Relaxed structures: amorphous SiO2/HfO2 with an oxide layer of 50% B and 50% C

Each slab has the added oxide between SiO2 below and HfO2 above. Learned potentials melted, quenched and relaxed it. DFT then relaxed only its middle, for up to 12 steps.

A slab (B4C4Hf24O110Si24), relaxed in r2SCAN:
166
Lattice="10.5 0 0 0 10.5 0 0 0 30" pbc="T T F"
O 5.676 0.878 5.39
O 5.989 3.707 5.522
O 4.788 8.552 5.606
O 7.83 5.786 5.798
O 5.156 6.067 6.153
O -0.001 6.681 6.245
Si 5.198 10.013 6.209
Si 5.959 2.256 6.272
Si 6.423 5.077 6.298
O 2.629 6.923 6.285
Si 4.192 7.309 6.512
O 8.448 8.192 6.646
O 2.158 2.069 6.667
O 1.403 4.589 6.662
Si 8.938 6.659 6.652
O 8.978 0.225 6.88
O 7.445 2.252 6.896
O 3.774 10.405 6.878
Si 1.363 6.176 6.985
O 10.113 2.678 7.188
O 6.44 9.789 7.23
Si 1.163 3.161 7.348
O 4.737 2.256 7.372
Si 8.029 9.513 7.438
Si 3.377 1.341 7.462
Si 8.837 1.728 7.493
O 6.666 4.734 7.892
O 4.245 7.67 8.11
O 8.926 6.031 8.163
O 1.363 6.406 8.613
O 6.693 7.176 8.733
Si 7.486 5.762 8.847
O 1.645 3.34 8.904
O 2.813 1.052 8.96
O 8.263 9.516 9.049
O 8.643 1.626 9.1
Si 5.213 7.354 9.35
Si 8.254 0.321 9.966
Si 2.263 2.233 9.996
O 4.81 5.984 10.085
Si 1.209 6.289 10.219
O 7.571 5.423 10.408
O 5.222 8.525 10.441
O 6.815 0.463 10.686
O 0.007 5.307 10.752
O 0.944 7.794 10.851
O 9.403 0.057 11.035
O 3.499 2.608 11.008
O 2.475 5.603 10.989
O 1.087 1.912 11.084
Si 3.997 5.78 11.473
O 8.928 7.552 11.463
Si 7.895 6.326 11.723
Si 5.359 8.14 12.014
Si 10.393 7.859 12.11
Si 6.366 0.424 12.24
O 4.687 4.512 12.199
O 6.607 7.121 12.3
Si 4.387 2.919 12.355
Si 10.264 5.149 12.379
O 4.103 7.158 12.377
O 5.608 1.837 12.455
Si 9.309 0.042 12.634
Si 0.736 2.22 12.657
O 8.652 5.234 12.676
O 5.435 9.627 12.665
O 0.478 3.809 12.902
O 0.329 6.555 13.02
O 10.212 9.218 13.001
O 7.742 0.122 13.086
O 9.919 1.43 13.135
O 1.84 1.626 13.661
O 3.781 2.857 13.864
B 2.824 2.113 14.475
O 2.423 9.281 14.707
O 6.847 8.668 15.009
C 6.375 9.708 15.217
O 5.856 0.229 15.408
O 9.706 7.553 15.374
O 4.874 6.103 15.675
C 1.845 9.166 15.695
O 2.771 1.802 15.807
C 8.85 7.102 16.016
C 4.734 7.136 16.161
O 4.572 8.196 16.642
O 7.993 6.666 16.672
O 1.255 9.025 16.69
B 3.406 2.307 16.916
O 4.566 2.981 16.927
O 0.758 3.914 16.899
O 8.763 3.852 16.888
B 9.997 4.229 17.203
O 7.844 10.046 17.397
B 6.929 0.412 17.844
O 7.06 1.749 18.231
O 2.785 2.162 18.201
O 5.805 10.386 18.505
O 9.975 4.858 18.594
O 10.041 7.541 18.609
O 6.437 4.63 18.739
O 2.962 7.486 18.709
O 2.955 9.972 18.74
O 9.988 2.355 18.816
Hf 4.688 3.621 18.837
O 3.005 4.711 18.754
O 6.468 7.725 18.765
Hf 8.227 3.443 18.859
Hf 1.246 3.491 18.888
Hf 8.393 8.707 18.904
O 10.102 10.011 18.885
Hf 1.25 8.717 19.095
Hf 4.643 8.674 19.073
O 4.743 2.056 20.115
Hf 2.987 0.838 20.171
Hf 9.988 0.959 20.229
Hf 2.972 6.113 20.242
Hf 9.974 6.141 20.204
Hf 6.502 6.157 20.204
Hf 6.461 0.902 20.273
O 1.36 2.001 20.367
O 8.269 7.253 20.436
O 8.124 2.046 20.497
O 1.207 7.274 20.526
O 4.721 7.256 20.518
O 8.056 9.968 20.515
O 1.178 4.728 20.609
O 8.268 4.736 20.592
O 4.722 4.774 20.673
O 1.312 9.988 20.718
O 4.731 9.985 20.708
O 2.97 0.629 22.33
O 6.47 0.633 22.331
O 9.963 0.634 22.331
O 2.971 5.879 22.329
O 6.469 5.882 22.329
O 9.963 5.883 22.33
O 2.975 3.353 22.521
O 6.475 3.356 22.527
O 9.975 3.357 22.527
O 2.976 8.604 22.523
O 6.476 8.606 22.527
O 9.974 8.608 22.527
Hf 1.225 4.47 22.813
Hf 4.725 4.471 22.814
Hf 8.223 4.473 22.816
Hf 1.225 9.72 22.814
Hf 4.726 9.72 22.815
Hf 8.224 9.723 22.818
Hf 2.975 1.884 23.914
Hf 6.475 1.885 23.916
Hf 9.974 1.887 23.916
Hf 2.975 7.133 23.912
Hf 6.475 7.133 23.915
Hf 9.974 7.136 23.915
O 1.222 0.591 24.284
O 4.725 0.591 24.286
O 8.22 0.594 24.291
O 1.227 3.032 24.34
O 4.723 3.032 24.341
O 8.226 3.035 24.342
O 1.222 5.841 24.282
O 4.724 5.84 24.285
O 8.22 5.843 24.288
O 1.227 8.281 24.339
O 4.724 8.282 24.341
O 8.226 8.285 24.343

A slab (B4C4Hf24O110Si24), relaxed in r2SCAN:
166
Lattice="10.5 0 0 0 10.5 0 0 0 29" pbc="T T F"
O 8.543 4.627 5.05
O 1.223 1.496 5.081
O 0.797 4.043 5.074
O 10.306 6.548 5.072
O 5.775 4.204 5.311
O 3.434 2.932 5.365
O 0.224 9.252 5.41
Si 10.056 5 5.554
Si 1.808 2.898 5.69
Si 1.114 0.074 5.862
Si 7.151 4.893 5.874
O 6.842 6.506 5.906
O 2.092 7.518 5.902
O 2.669 10.062 5.916
Si 0.482 7.724 5.954
O 4.549 8.046 6.212
Si 4.738 3.371 6.268
Si 3.081 8.616 6.55
Si 5.918 7.465 6.843
O 5.706 2.26 7.038
O 0.391 0.531 7.231
O 10.038 4.964 7.186
O 1.788 3.089 7.328
O 7.397 4.171 7.321
O 6.677 8.809 7.325
O 8.363 1.619 7.416
O 4.088 4.281 7.464
O 0.072 7.45 7.53
Si 7.131 2.637 7.805
Si 9.507 0.617 8.038
O 5.611 6.534 8.135
O 2.691 8.867 8.115
O 8.942 9.605 8.143
Si 2.647 4.184 8.2
O 1.87 5.605 8.19
Si 0.286 5.98 8.21
Si 7.537 9.067 8.671
O 4.486 10.248 9.329
O 7.064 2.64 9.418
O 9.94 1.057 9.499
O 7.482 7.694 9.528
Si 2.986 9.651 9.479
Si 6.292 6.581 9.589
O 2.838 3.788 9.747
O 10.199 5.765 9.698
O 6.967 10.164 9.714
O 2.145 0.423 10.071
O 7.049 5.294 10.177
Si 5.581 10.413 10.502
O 5.027 6.821 10.571
O 2.916 8.531 10.649
O 9.897 3.288 10.689
Si 9.797 1.696 10.944
Si 7.019 2.246 10.993
Si 10.202 4.833 11.033
O 5.677 1.376 11.174
Si 2.613 3.975 11.342
O 8.315 1.403 11.504
Si 2.039 0.915 11.639
O 1.21 4.767 11.652
O 5.181 9.422 11.715
Si 7.336 5.054 11.76
O 0.176 7.944 11.782
O 0.434 1.07 11.922
O 2.629 2.43 11.894
O 6.977 3.505 11.999
O 3.79 4.907 11.998
O 8.944 5.338 11.982
Si 3.661 8.916 12.04
Si 4.709 6.259 12.065
C 9.639 8.264 12.203
O 2.807 10.256 12.543
O 6.222 5.894 12.631
O 8.598 8.588 12.606
O 3.909 7.492 12.833
O 0.584 5.656 14.32
O 0.407 9.119 14.675
O 6.062 1.233 14.809
C 1.595 5.634 14.905
O 8.065 5.625 15.009
O 0.603 0.994 15.333
B 0.009 10.303 15.323
C 6.024 2.217 15.406
C 8.659 4.794 15.526
O 2.605 5.6 15.492
B 10.115 8.565 15.686
O 5.986 3.234 15.998
O 9.254 3.909 16.007
B 4.221 8.748 16.058
O 2.951 8.771 16.131
O 9.442 9.808 16.097
O 5.476 8.744 16.16
B 0.868 1.803 16.457
O 1.925 2.604 16.462
O 10.059 7.535 16.487
O 0.048 1.739 17.589
O 7.55 7.442 17.988
O 4.276 2.214 18.07
O 7.606 2.17 18.071
O 4.203 4.702 18.062
O 7.657 4.66 18.111
Hf 9.192 8.684 18.113
O 0.692 9.589 18.115
O 7.565 9.943 18.087
Hf 2.579 3.415 18.195
O 0.633 4.41 18.16
O 4.192 7.473 18.155
O 4.172 10.003 18.168
Hf 2.558 8.754 18.266
Hf 9.304 3.323 18.395
Hf 5.902 8.627 18.367
Hf 5.935 3.365 18.464
O 2.108 7.096 19.355
O 9.59 7.085 19.379
Hf 0.571 0.601 19.528
O 2.213 1.872 19.474
Hf 7.665 6.073 19.529
Hf 4.136 0.848 19.606
Hf 7.62 0.771 19.592
Hf 0.631 5.787 19.643
Hf 4.149 6.036 19.56
O 9.45 1.895 19.831
O 5.911 1.947 19.927
O 5.929 7.156 19.857
O 2.453 4.621 20.042
O 5.887 4.659 20.042
O 9.355 9.835 19.966
O 2.402 9.883 20.038
O 5.891 9.908 20.047
O 9.344 4.601 20.068
O 0.629 0.533 21.706
O 4.135 0.529 21.701
O 7.64 0.529 21.701
O 0.638 5.785 21.715
O 4.145 5.784 21.706
O 7.639 5.782 21.71
O 0.636 3.259 21.904
O 4.139 3.256 21.892
O 7.638 3.255 21.901
O 0.634 8.504 21.907
O 4.135 8.504 21.9
O 7.638 8.502 21.902
Hf 2.389 4.375 22.191
Hf 5.889 4.373 22.189
Hf 9.386 4.374 22.196
Hf 2.385 9.621 22.189
Hf 5.887 9.618 22.183
Hf 9.385 9.622 22.19
Hf 0.635 1.786 23.291
Hf 4.137 1.786 23.283
Hf 7.636 1.782 23.287
Hf 0.636 7.037 23.3
Hf 4.138 7.035 23.293
Hf 7.636 7.034 23.297
O 2.385 0.494 23.657
O 5.888 0.49 23.653
O 9.383 0.491 23.664
O 2.39 2.934 23.712
O 5.884 2.932 23.713
O 9.384 2.933 23.721
O 2.395 5.743 23.665
O 5.888 5.74 23.666
O 9.386 5.742 23.672
O 2.386 8.186 23.721
O 5.886 8.184 23.716
O 9.384 8.185 23.725

A slab (B4C4Hf24O110Si24), relaxed in r2SCAN:
166
Lattice="10.5 0 0 0 10.5 0 0 0 30" pbc="T T F"
O 5.078 5.465 5.504
O 4.267 8.167 5.45
O 4.216 2.88 5.579
O 3.462 0.288 5.693
O 9.48 2.924 5.89
O 6.843 3.628 5.943
O 1.594 2.156 5.972
Si 5.203 6.975 6.129
O 1.657 8.867 6.089
Si 3.172 1.799 6.25
Si 5.261 3.991 6.204
O 6.788 7.422 6.232
Si 3.259 9.254 6.2
O 10.28 0.239 6.325
O 8.656 5.58 6.413
Si 0.085 1.847 6.522
Si 8.335 3.964 6.517
O 9.494 8.159 6.461
Si 0.212 9.227 6.813
Si 8.275 7.118 6.893
O 4.516 6.729 7.569
O 4.916 3.97 7.816
O 3.715 9.208 7.771
O 3.427 1.845 7.86
O 0.013 2.103 8.123
O 8.313 3.641 8.098
O 0.502 9.185 8.431
O 8.092 7.309 8.514
Si 3.869 7.798 8.569
Si 4.4 2.756 8.789
Si 9.313 2.744 8.991
O 2.362 7.375 8.996
O 5.733 1.923 9.184
O 8.36 1.492 9.533
Si 1.037 8.145 9.559
O 10.324 7.136 9.884
O 4.809 7.801 9.87
O 3.586 3.429 9.988
Si 8.703 7.161 10.014
O 10.06 3.649 10.098
Si 6.894 1.582 10.25
O 8.271 5.801 10.807
O 8.138 8.417 10.901
O 6.194 0.302 11.007
O 1.356 8.908 10.984
O 7.192 2.71 11.371
Si 4.895 7.188 11.364
O 1.582 2.611 11.497
Si 3.162 2.987 11.488
Si 0.331 3.656 11.523
O 5.804 5.859 11.573
O 3.688 9.794 11.716
O 4.123 1.777 11.85
O 3.354 6.782 11.767
O 1.051 5.111 11.868
Si 4.89 0.373 12.006
Si 7.331 5.736 12.156
O 5.719 8.349 12.179
Si 2.213 9.434 12.219
Si 7.357 8.454 12.348
O 3.406 4.233 12.489
Si 2.503 5.571 12.513
O 9.684 3.137 12.554
Si 8.065 2.983 12.721
O 7.713 7.036 13.049
O 7.541 4.464 13.112
O 1.588 0.115 13.18
O 7.773 9.726 13.223
O 5.441 0.365 13.507
O 2.222 8.56 13.736
O 7.723 1.811 13.768
O 2.31 6.153 13.994
Si 6.975 0.387 14.069
B 1.826 9.926 14.36
O 10.048 6.052 14.479
B 2.363 7.346 14.622
C 9.767 5.115 15.102
O 2.291 3.314 15.448
O 6.875 0.094 15.611
O 1.843 10.187 15.619
O 9.484 4.137 15.661
O 2.463 7.58 15.897
O 5.752 7.384 15.988
C 2.993 2.821 16.23
O 6.585 3.193 16.286
C 7.438 2.656 16.833
O 3.701 2.309 16.992
O 8.56 8.702 16.971
Hf 6.517 9.229 17.026
C 5.545 6.823 17.113
B 9.655 7.906 17.222
O 4.771 5.826 17.314
O 9.646 6.543 17.274
Hf 2.26 9.028 17.335
O 8.314 2.078 17.361
O 4.401 9.499 17.542
O 0.276 8.61 17.71
O 6.127 7.384 18.142
O 7.062 10.134 18.642
O 2.239 0.022 18.788
O 7.856 4.226 18.936
O 2.567 4.477 18.892
O 2.795 7.625 18.923
O 10.432 4.076 18.983
O 9.992 0.739 19.131
Hf 9.235 5.762 19.083
Hf 3.941 5.787 19.269
O 8.421 7.582 19.311
Hf 8.909 9.53 19.265
Hf 9.262 2.56 19.484
Hf 4.232 10.027 19.522
O 4.747 1.373 19.859
O 4.832 3.715 19.952
B 4.161 2.535 20.198
O 0.335 6.151 20.32
Hf 1.421 4.233 20.448
O 5.606 5.986 20.429
Hf 1.188 0.508 20.5
O 5.251 8.724 20.461
O 0.226 9.218 20.505
Hf 6.718 4.25 20.621
Hf 1.58 7.712 20.607
Hf 6.841 7.655 20.628
O 0.373 2.417 20.766
O 2.933 2.535 20.874
O 8.011 2.615 20.993
O 8.078 5.794 21.032
O 2.804 5.95 21.038
O 8.062 9.349 21.05
O 2.76 9.547 21.028
O 1.61 0.679 22.686
O 6.86 0.676 22.686
O 1.61 4.177 22.688
O 6.858 4.179 22.688
O 1.61 7.678 22.685
O 6.86 7.674 22.685
O 4.138 0.679 22.887
O 9.39 0.675 22.886
O 4.138 4.181 22.886
O 9.388 4.173 22.887
O 4.139 7.679 22.884
O 9.389 7.676 22.883
Hf 3.027 2.429 23.17
Hf 8.277 2.424 23.172
Hf 3.027 5.93 23.171
Hf 8.278 5.925 23.17
Hf 3.027 9.428 23.171
Hf 8.278 9.427 23.17
Hf 0.366 0.674 24.273
Hf 5.613 0.677 24.273
Hf 0.364 4.173 24.273
Hf 5.612 4.178 24.274
Hf 0.363 7.674 24.272
Hf 5.615 7.677 24.272
O 1.661 2.426 24.644
O 6.908 2.426 24.642
O 1.661 5.928 24.644
O 6.912 5.929 24.645
O 1.661 9.426 24.644
O 6.91 9.429 24.642
O 4.467 2.43 24.699
O 9.72 2.424 24.698
O 4.47 5.931 24.698
O 9.721 5.925 24.695
O 4.469 9.427 24.697
O 9.72 9.425 24.697

A slab (B4C4Hf24O110Si24), relaxed in r2SCAN:
166
Lattice="10.5 0 0 0 10.5 0 0 0 30" pbc="T T F"
O 6.141 0.869 5.465
O 5.346 5.989 5.643
O 4.824 8.987 5.585
O 6.362 3.542 5.691
O 8.602 1.873 5.751
O 3.577 0.885 6.085
Si 7.016 2.098 6.091
Si 4.957 0.007 6.193
O 0.947 1.643 6.225
O 10.083 3.88 6.214
O 1.465 5.712 6.319
O 9.335 6.486 6.275
Si 5.143 7.518 6.253
Si 9.977 2.309 6.56
Si 5.979 4.816 6.621
O 6.708 7.78 6.733
Si 10.425 5.354 6.771
Si 2.174 0.802 6.905
O 1.809 9.721 6.877
O 3.753 7.246 7.116
Si 7.979 6.825 7.151
O 7.331 5.355 7.34
Si 2.366 6.455 7.47
O 6.782 2.084 7.704
O 5.356 10.391 7.79
O 5.014 4.557 7.901
O 1.222 7.476 8.015
O 9.706 1.882 8.107
Si 1.21 9.049 8.225
O 10.347 5.186 8.386
O 2.41 1.189 8.502
O 8.545 7.534 8.471
O 10.334 9.829 8.5
Si 6.513 0.741 8.561
O 2.702 5.34 8.597
O 7.905 10.429 8.58
Si 9.359 0.531 8.941
Si 4.13 4.897 9.218
O 2.186 9.285 9.489
Si 2.483 0.316 9.898
Si 10.339 5.287 9.981
O 6.192 1.155 10.072
O 4.079 3.564 10.138
Si 8.435 7.399 10.051
O 4.542 6.114 10.254
O 8.863 5.867 10.438
O 9.368 0.936 10.509
O 6.967 7.87 10.546
O 0.257 3.861 10.627
O 0.9 6.351 10.622
O 3.875 0.26 10.661
O 9.481 8.427 10.749
O 1.387 0.79 10.969
Si 5.262 0.718 11.307
Si 10.459 0.918 11.708
Si 4.032 3.366 11.765
Si 4.335 6.274 11.882
Si 6.562 8.408 12.029
O 2.474 3.14 12.127
Si 0.909 3.571 12.107
O 5.943 9.928 12.056
O 4.943 2.069 12.176
Si 1.222 6.462 12.21
O 2.825 6.768 12.316
Si 9.573 8.638 12.354
O 4.556 4.752 12.455
O 5.412 7.342 12.501
O 0.056 2.272 12.607
O 10.106 10.14 12.659
O 0.842 5.013 12.877
O 0.221 7.585 12.896
O 8.005 8.404 12.873
O 8.141 5.408 14.121
O 3.054 0.884 14.321
O 7.337 0.47 14.56
C 6.795 10.057 15.023
C 8.444 5.775 15.166
C 2.567 0.972 15.358
O 0.081 3.809 15.541
O 6.26 9.121 15.467
O 9.878 8.904 15.594
C 0.484 8.615 15.786
O 6.597 3.133 16.03
O 4.201 3.517 15.963
O 1.597 8.321 15.962
B 5.293 2.655 16.162
O 8.739 6.201 16.222
O 1.999 1.039 16.378
O 5.143 1.361 16.539
B 0.114 4.202 16.693
O 2.547 5.145 16.759
O 8.59 1.911 16.864
B 3.68 4.406 16.859
B 7.404 2.503 16.956
O 0.019 4.76 17.893
O 4.377 4.606 18.077
O 6.837 2.458 18.273
O 0.223 7.29 18.338
O 0.266 10.131 18.273
O 3.64 10.106 18.307
O 0.359 2.151 18.434
O 7.258 5.014 18.386
Hf 1.982 6.23 18.399
O 3.778 7.227 18.401
O 7.227 7.497 18.421
O 7.253 10.401 18.388
Hf 5.352 0.87 18.541
O 3.607 2.132 18.526
Hf 9.13 0.863 18.553
Hf 1.994 0.838 18.742
Hf 8.9 6.219 18.666
Hf 5.592 6.176 18.8
O 2.018 4.678 19.673
Hf 0.271 3.496 19.869
Hf 3.81 3.516 19.899
Hf 7.229 3.603 19.9
Hf 0.244 8.763 19.861
Hf 3.71 8.758 19.853
Hf 7.231 8.947 19.866
O 9.101 4.723 20.044
O 5.426 9.915 20.068
O 9.039 9.914 20.113
O 8.93 2.176 20.2
O 1.958 9.929 20.195
O 5.49 2.17 20.315
O 5.503 4.76 20.261
O 1.975 7.392 20.265
O 9.001 7.398 20.311
O 1.961 2.195 20.399
O 5.48 7.439 20.362
O 0.232 3.312 21.999
O 3.726 3.315 21.997
O 7.234 3.312 21.996
O 0.231 8.562 21.994
O 3.726 8.564 21.994
O 7.234 8.562 21.991
O 0.235 0.785 22.189
O 3.734 0.789 22.188
O 7.235 0.787 22.19
O 0.237 6.034 22.19
O 3.734 6.038 22.189
O 7.236 6.036 22.183
Hf 1.984 1.906 22.481
Hf 5.485 1.904 22.48
Hf 8.986 1.903 22.481
Hf 1.984 7.155 22.48
Hf 5.486 7.154 22.475
Hf 8.987 7.153 22.477
Hf 0.235 4.569 23.583
Hf 3.734 4.571 23.58
Hf 7.236 4.57 23.576
Hf 0.234 9.817 23.579
Hf 3.734 9.82 23.578
Hf 7.235 9.816 23.577
O 5.484 3.279 23.948
O 1.982 8.528 23.949
O 5.485 8.528 23.943
O 8.984 8.525 23.946
O 1.986 0.47 24.008
O 5.484 0.468 24.006
O 8.986 0.467 24.008
O 1.984 3.279 23.953
O 8.985 3.276 23.952
O 1.987 5.721 24.01
O 5.488 5.72 24.004
O 8.984 5.719 24.006

A slab (B4C4Hf24O110Si24), relaxed in r2SCAN:
166
Lattice="10.5 0 0 0 10.5 0 0 0 30" pbc="T T F"
O 1.266 4.502 5.498
O 0.423 7.21 5.607
O 9.204 5.132 5.675
O 2.024 1.841 5.824
O 6.231 4.824 5.863
O 7.524 7.031 5.932
O 1.295 9.807 5.891
O 9.134 9.117 6.046
O 6.347 9.361 6.013
Si 0.225 5.643 6.063
O 3.734 3.728 6.207
Si 2.143 3.384 6.327
Si 7.704 5.474 6.27
Si 0.193 8.676 6.332
O 3.873 10.435 6.415
Si 7.675 8.526 6.493
Si 2.305 0.413 6.557
Si 4.957 4.532 6.892
Si 5.14 9.681 7.088
O 4.251 5.845 7.53
O 0.579 5.734 7.657
O 7.866 5.01 7.818
O 4.654 8.32 7.828
O 1.551 3.405 7.869
O 0.396 8.59 7.923
O 2.048 0.667 8.141
O 5.615 3.677 8.108
O 7.579 8.41 8.119
O 5.914 10.472 8.29
O 7.849 2.363 8.558
Si 7.139 3.821 8.638
Si 4.088 7.032 8.617
Si 1.022 4.642 8.781
O 2.556 7.418 8.968
Si 7.001 9.549 9.113
Si 1.189 8.236 9.271
O 8.205 0.022 9.61
Si 2.063 0.605 9.751
O 10.211 4.724 9.778
O 2.219 4.916 9.831
Si 7.849 1.555 9.959
O 4.778 6.476 9.972
O 0.08 7.426 10.122
O 1.772 9.53 10.078
O 3.392 1.477 10.236
O 7.167 4.221 10.197
O 0.765 1.264 10.44
O 6.271 1.512 10.508
O 6.559 8.736 10.469
O 9.034 2.252 10.823
Si 10.114 6.045 10.801
Si 4.759 1.093 11.034
O 4.494 9.989 11.044
Si 1.968 4.794 11.448
O 8.606 6.1 11.361
Si 0.068 2.259 11.489
Si 7.482 4.939 11.602
Si 4.704 6.188 11.575
O 1.298 3.34 11.709
Si 5.551 8.983 11.724
O 0.761 5.777 11.928
O 3.403 5.299 12.038
O 6.05 5.471 12.1
O 4.78 7.665 12.248
O 4.852 1.524 12.606
O 1.973 0.142 12.673
O 8.092 3.97 12.729
C 1.8 9.488 12.721
O 1.635 8.335 12.767
O 10.045 2.077 13.025
O 6.165 9.758 13.017
O 7.456 1.492 13.28
Si 6.007 0.811 13.528
Si 8.566 2.622 13.482
O 8.071 6.396 14.714
O 0.897 6.114 14.969
O 5.666 0.929 15.089
O 8.701 3.037 15.07
C 2.005 5.516 15.277
O 1.989 4.242 15.429
O 3.092 6.157 15.465
O 5.939 6.434 15.475
O 5.331 3.814 15.567
C 7.142 6.742 15.552
O 2.797 9.377 15.654
B 9.782 3.09 15.899
C 3.904 9.15 15.935
Hf 9.685 6.286 16.072
O 0.183 2.146 16.183
O 5.004 8.921 16.243
Hf 5.396 2.177 16.648
O 3.287 2.283 16.577
O 10.028 4.331 16.592
O 7.652 7.404 16.592
Hf 4.619 5.215 16.684
O 0.058 7.824 16.831
Hf 1.42 3.333 17.261
B 3.177 1.383 17.587
O 2.798 4.836 17.84
O 4.268 0.627 17.9
O 5.25 3.748 18.061
O 2.017 1.51 18.307
O 6.578 1.592 18.312
O 5.679 6.184 18.274
O 9.163 6.162 18.261
O 8.956 1.655 18.674
Hf 7.232 7.505 18.665
Hf 0.127 7.796 18.749
O 2.171 7.306 18.882
B 7.664 2.026 19.236
O 0.606 4.076 19.162
O 8.828 8.729 19.239
O 6.169 9.033 19.159
O 0.642 9.631 19.281
Hf 5.546 0.306 19.636
O 7.618 3.504 19.63
B 3.185 7.835 19.663
Hf 5.748 4.729 19.754
Hf 9.315 4.908 19.838
Hf 2.338 5.264 19.77
O 3.421 9.155 19.773
Hf 9.391 0.156 19.857
Hf 2.182 0.28 19.955
O 7.416 1.207 20.344
O 3.917 4.232 20.252
O 7.466 6.205 20.26
O 3.931 1.246 20.426
O 0.279 6.374 20.355
O 3.828 6.819 20.352
O 0.458 1.269 20.488
O 2.173 0.016 22.007
O 5.679 0.013 22.012
O 9.169 0.016 22.01
O 2.178 5.27 22.007
O 5.681 5.262 22.01
O 9.178 5.265 22.007
O 2.178 2.54 22.209
O 5.679 2.537 22.215
O 9.176 2.541 22.211
O 2.176 7.792 22.193
O 5.675 7.786 22.201
O 9.173 7.79 22.197
Hf 0.425 1.426 22.496
Hf 3.926 1.426 22.503
Hf 7.427 1.423 22.504
Hf 0.425 6.675 22.485
Hf 3.924 6.673 22.491
Hf 7.425 6.671 22.491
Hf 2.178 4.012 23.593
Hf 5.68 4.008 23.597
Hf 9.18 4.011 23.595
Hf 2.174 9.256 23.586
Hf 5.676 9.254 23.591
Hf 9.174 9.255 23.589
O 0.421 0.045 23.961
O 3.921 0.044 23.965
O 7.424 0.043 23.971
O 0.429 2.86 24.024
O 3.928 2.86 24.029
O 7.429 2.858 24.032
O 0.427 5.301 23.958
O 3.925 5.299 23.963
O 7.43 5.299 23.965
O 0.426 8.105 24.013
O 3.923 8.104 24.017
O 7.425 8.102 24.017

A slab (B4C4Hf24O110Si24), relaxed in r2SCAN:
166
Lattice="10.5 0 0 0 10.5 0 0 0 30" pbc="T T F"
O 4.432 2.27 5.426
O 1.666 3.479 5.543
O 6.175 0.134 5.712
O 7.003 2.709 5.844
O 9.395 3.806 5.771
O 8.606 9.774 6.095
Si 5.783 1.675 6.154
Si 3.135 2.977 6.159
O 7.207 5.324 6.386
O 6.801 7.912 6.368
O 0.163 8.031 6.418
Si 0.353 3.848 6.495
Si 7.929 3.869 6.497
Si 7.053 9.508 6.538
O 0.58 0.2 6.652
O 3.737 4.37 6.724
Si 10.016 9.482 6.835
O 2.503 6.864 6.871
O 0.433 5.36 7.111
O 2.725 1.775 7.165
Si 6.63 6.561 7.273
Si 0.928 6.899 7.324
Si 3.577 5.791 7.47
O 0.365 2.667 7.641
O 5.041 6.431 7.562
Si 1.262 1.297 7.655
O 5.627 1.62 7.788
O 8.175 3.65 8.084
O 6.676 9.743 8.111
O 9.646 9.429 8.403
O 7.392 6.573 8.718
Si 6.426 0.661 8.846
O 2.892 5.455 8.902
O 0.65 7.372 8.88
O 1.536 0.612 9.083
O 7.923 1.244 9.108
Si 8.15 2.8 9.433
Si 10.184 8.498 9.609
O 5.69 0.566 10.242
Si 8.126 6.471 10.167
O 9.495 2.858 10.297
O 6.939 3.464 10.34
Si 3.143 4.923 10.4
O 8.911 7.852 10.374
O 4.728 4.69 10.528
O 9.238 5.344 10.544
Si 1.481 0.136 10.621
O 2.436 3.502 10.637
O 0.398 9.433 10.705
O 2.873 9.974 11.111
Si 6.172 4.627 11.151
O 6.912 6.053 11.16
Si 9.535 4.015 11.433
O 1.113 1.416 11.532
O 2.691 5.984 11.558
Si 5.593 0.812 11.826
Si 1.604 2.909 11.909
O 4.375 1.835 12.117
O 0.458 4.017 12.135
O 6.907 1.508 12.483
O 5.151 9.879 12.451
O 8.49 3.626 12.579
Si 3.532 9.662 12.571
O 6.091 4.118 12.839
O 4.935 6.114 12.878
Si 3.351 6.582 12.909
O 3.218 8.153 12.994
Si 7.314 2.843 13.316
O 2.405 2.865 13.308
O 8.235 9.119 13.327
C 8.899 10.051 13.519
O 2.968 0.239 13.64
Si 3.559 1.758 13.562
B 5.301 5.043 13.609
O 9.554 0.496 13.68
O 0.359 7.344 13.794
O 8.966 5.964 13.918
C 9.917 6.652 13.915
O 2.877 5.889 14.317
O 4.63 2.128 14.659
O 4.823 4.805 14.841
O 7.439 2.752 14.852
C 3.747 5.546 15.293
O 0.874 9.298 15.691
B 4.673 2.044 16.088
B 7.003 2.073 16.055
C 0.603 10.325 16.142
O 3.576 5.811 16.431
O 0.295 0.879 16.541
O 7.621 1.02 16.543
O 5.829 2.551 16.633
O 3.697 1.501 16.723
O 7.683 6.005 16.757
O 10.172 5.965 16.754
B 8.921 5.594 17.113
O 8.896 4.821 18.348
O 2.015 7.5 18.443
O 5.382 7.592 18.405
O 1.901 10.214 18.525
O 5.457 0.068 18.559
O 1.831 2.222 18.59
O 9.064 2.171 18.573
O 2.023 5.006 18.573
O 5.391 5.038 18.563
O 9.056 10.138 18.575
Hf 7.424 0.879 18.668
Hf 3.508 0.974 18.713
Hf 0.332 6.33 18.73
Hf 7.065 6.378 18.733
O 8.948 7.319 18.72
Hf 3.697 6.345 18.871
Hf 0.204 1.065 18.992
O 6.984 2.544 19.793
O 3.906 2.577 19.884
Hf 1.944 3.661 20.023
Hf 8.947 3.652 19.992
Hf 5.444 9.008 19.994
Hf 5.471 3.81 20.114
Hf 8.96 8.789 20.087
Hf 1.964 8.872 20.052
O 0.282 7.762 20.285
O 3.735 7.786 20.311
O 7.093 7.827 20.254
O 0.182 2.536 20.424
O 0.15 5.04 20.393
O 3.686 5.08 20.537
O 7.252 5.068 20.465
O 3.666 10.319 20.474
O 7.25 10.32 20.468
O 0.239 10.283 20.56
O 1.956 3.911 22.171
O 5.455 3.914 22.169
O 8.965 3.913 22.171
O 1.957 9.162 22.17
O 5.458 9.165 22.17
O 8.965 9.161 22.171
O 1.957 1.19 22.366
O 5.453 1.192 22.363
O 8.954 1.19 22.368
O 1.953 6.439 22.37
O 5.453 6.441 22.366
O 8.95 6.439 22.369
Hf 0.205 0.076 22.654
Hf 3.704 0.078 22.654
Hf 7.203 0.08 22.655
Hf 0.202 5.327 22.657
Hf 3.702 5.329 22.655
Hf 7.201 5.328 22.657
Hf 1.956 2.663 23.755
Hf 5.454 2.664 23.754
Hf 8.957 2.663 23.755
Hf 1.954 7.914 23.756
Hf 5.454 7.914 23.755
Hf 8.954 7.913 23.756
O 0.207 3.958 24.13
O 3.704 3.959 24.128
O 7.205 3.957 24.125
O 0.206 9.207 24.128
O 3.704 9.209 24.126
O 7.206 9.208 24.125
O 0.206 1.517 24.178
O 3.706 1.518 24.18
O 7.202 1.518 24.179
O 0.201 6.767 24.18
O 3.704 6.769 24.181
O 7.2 6.767 24.183
